Relaxed point defects in Ca5Ni2Sb (I4/mcm)

Each is one defect in a periodic cell, named by the atoms that it adds and removes. Nearby atoms may have rearranged, and its site needn't be the most stable one. Unless it was free, the lattice is the bulk crystal's, which may come from another functional.

One interstitial C atom (CCa40Ni16Sb8), relaxed in PBEsol with the lattice free:
65
Lattice="-7.5078 7.5082 0 -7.5358 -0.0276 -14.751 -15.1276 -15.127 -29.5021" pbc="T T T"
Ca -23.941 -12.738 -42.248
Ca -23.991 -10.061 -38.82
Ca -21.377 -12.676 -38.731
Ca -18.888 -11.38 -36.846
Ni -21.856 -10.573 -36.827
Ca -22.646 -7.629 -36.828
Ca -20.198 -8.953 -34.892
Ca -25.107 -6.309 -34.863
Sb -22.674 -7.656 -33.188
Sb -18.865 -11.357 -33.102
Ca -20.118 -6.371 -31.874
Ca -16.406 -12.71 -31.428
Ca -17.541 -8.949 -31.306
Ni -15.688 -10.801 -29.462
Ni -19.906 -8.219 -29.462
Ca -22.532 -7.583 -29.462
Ni -18.268 -6.581 -29.462
C -20.153 -6.334 -29.462
Ni -21.469 -5.018 -29.462
Ca -18.904 -3.955 -29.462
Ca -17.541 -8.949 -27.618
Ca -16.388 -5.148 -27.499
Ca -21.286 -2.575 -27.497
Ca -20.118 -6.371 -27.05
Sb -15.133 -7.625 -25.822
Sb -18.833 -3.815 -25.736
Ca -12.673 -8.891 -24.06
Ca -13.787 -5.139 -24.07
Ca -17.537 -6.291 -24.032
Ca -16.414 -2.512 -24.046
Ni -12.155 -6.771 -22.093
Ni -15.917 -4.634 -22.097
Ca -11.324 -3.816 -22.078
Ni -14.292 -3.01 -22.097
Ni -18.045 -0.881 -22.083
Ca -15.082 -0.065 -22.096
Ca -13.813 -5.113 -20.193
Ca -16.428 -2.498 -20.105
Ca -12.645 -1.355 -20.113
Ca -17.509 1.244 -20.142
Sb -11.297 -3.788 -18.437
Sb -15.105 -0.089 -18.351
Ca -8.852 -5.12 -16.675
Ca -13.75 -2.547 -16.676
Ca -12.59 1.228 -16.725
Ca -9.974 -1.387 -16.639
Ni -8.333 -3.028 -14.711
Ni -12.124 -0.863 -14.711
Ca -14.977 -0.051 -14.711
Ni -10.497 0.762 -14.711
Ni -14.219 2.858 -14.711
Ca -11.311 3.613 -14.711
Ca -9.974 -1.387 -12.783
Ca -12.59 1.228 -12.697
Ca -13.749 4.999 -12.747
Sb -11.273 3.743 -11.071
Sb -7.574 -0.065 -10.985
Ca -5.098 -1.361 -9.281
Ca -10.008 1.282 -9.31
Ni -4.592 0.793 -7.329
Ni -8.353 2.93 -7.325
Ni -10.481 6.683 -7.339
Ca -6.223 2.424 -5.352
Ca -8.85 5.052 -5.376
Ca -6.213 5.027 -1.924
